Relaxed surfaces of ScZrN2 (R-3m)

Miller indices refer to the conventional cell with roughly a = 3.2 Å, c = 15.7 Å. A slab's termination, or an adsorbate's site, needn't be the most stable one. Unless it was free, the lattice is the bulk crystal's, which may come from another functional.

A (10-14) slab (8 N, 4 Sc and 4 Zr atoms), relaxed in RPBE:
16
Lattice="3.2375 0 0 0 6.4809 0 0 0 21.8725" pbc="T T F"
N 0 3.285 7.498
N 0 6.47 7.497
Sc 1.619 1.639 7.587
Zr 1.619 4.868 7.622
N 1.619 1.655 9.725
N 1.619 4.857 9.734
Zr 0 0.041 9.838
Sc 0 3.221 9.824
Zr 1.619 1.588 12.034
Sc 1.619 4.889 12.048
N 0 3.253 12.138
N 0 6.455 12.148
Zr 0 3.242 14.251
Sc 0 6.471 14.285
N 1.619 1.64 14.375
N 1.619 4.825 14.374

A (10-14) slab with CO added as an adsorbate (1 C, 16 N, 1 O, 8 Sc and 8 Zr atoms), relaxed in RPBE with the first 16 atoms held:
34
Lattice="6.475 0 0 0 6.4809 0 0 0 21.8725" pbc="T T F"
N 0 3.285 6.248
N 3.237 3.285 6.248
N 0 6.47 6.247
N 3.237 6.47 6.247
Sc 1.619 1.639 6.337
Sc 4.856 1.639 6.337
Zr 1.619 4.868 6.372
Zr 4.856 4.868 6.372
N 1.619 1.655 8.475
N 4.856 1.655 8.475
N 1.619 4.857 8.484
N 4.856 4.857 8.484
Zr 0 0.041 8.588
Zr 3.237 0.041 8.588
Sc 0 3.221 8.574
Sc 3.237 3.221 8.574
Zr 1.604 1.61 10.797
Zr 4.871 1.609 10.797
Sc 1.603 4.872 10.814
Sc 4.872 4.872 10.814
N 0 3.255 10.86
N 3.237 3.255 10.89
N 0 6.461 10.899
N 3.237 6.465 10.875
Zr 3.237 3.248 13.007
Sc 0 6.469 13.039
Sc 3.237 6.471 13.015
N 1.633 1.625 13.108
N 4.842 1.625 13.108
Zr 0 3.239 13.091
N 1.635 4.839 13.103
N 4.84 4.839 13.103
C 0.009 3.265 15.527
O 0.019 3.275 16.682

A (10-14) slab with CO added as an adsorbate (1 C, 16 N, 1 O, 8 Sc and 8 Zr atoms), relaxed in RPBE with the first 16 atoms held:
34
Lattice="6.475 0 0 0 6.4809 0 0 0 21.8725" pbc="T T F"
N 0 3.285 6.248
N 3.237 3.285 6.248
N 0 6.47 6.247
N 3.237 6.47 6.247
Sc 1.619 1.639 6.337
Sc 4.856 1.639 6.337
Zr 1.619 4.868 6.372
Zr 4.856 4.868 6.372
N 1.619 1.655 8.475
N 4.856 1.655 8.475
N 1.619 4.857 8.484
N 4.856 4.857 8.484
Zr 0 0.041 8.588
Zr 3.237 0.041 8.588
Sc 0 3.221 8.574
Sc 3.237 3.221 8.574
Zr 1.627 1.581 10.794
Zr 4.849 1.581 10.793
Sc 1.628 4.896 10.809
Sc 4.847 4.896 10.809
N 0 3.251 10.877
N 3.238 3.253 10.89
N 0 6.457 10.902
N 3.238 6.457 10.886
Zr 0 3.245 12.989
Zr 3.238 3.244 13.003
Sc 0 6.468 13.036
N 1.609 1.655 13.111
N 4.866 1.654 13.111
N 1.607 4.816 13.109
N 4.869 4.817 13.108
Sc 3.238 6.474 13.105
C 3.216 6.443 15.542
O 3.193 6.424 16.693
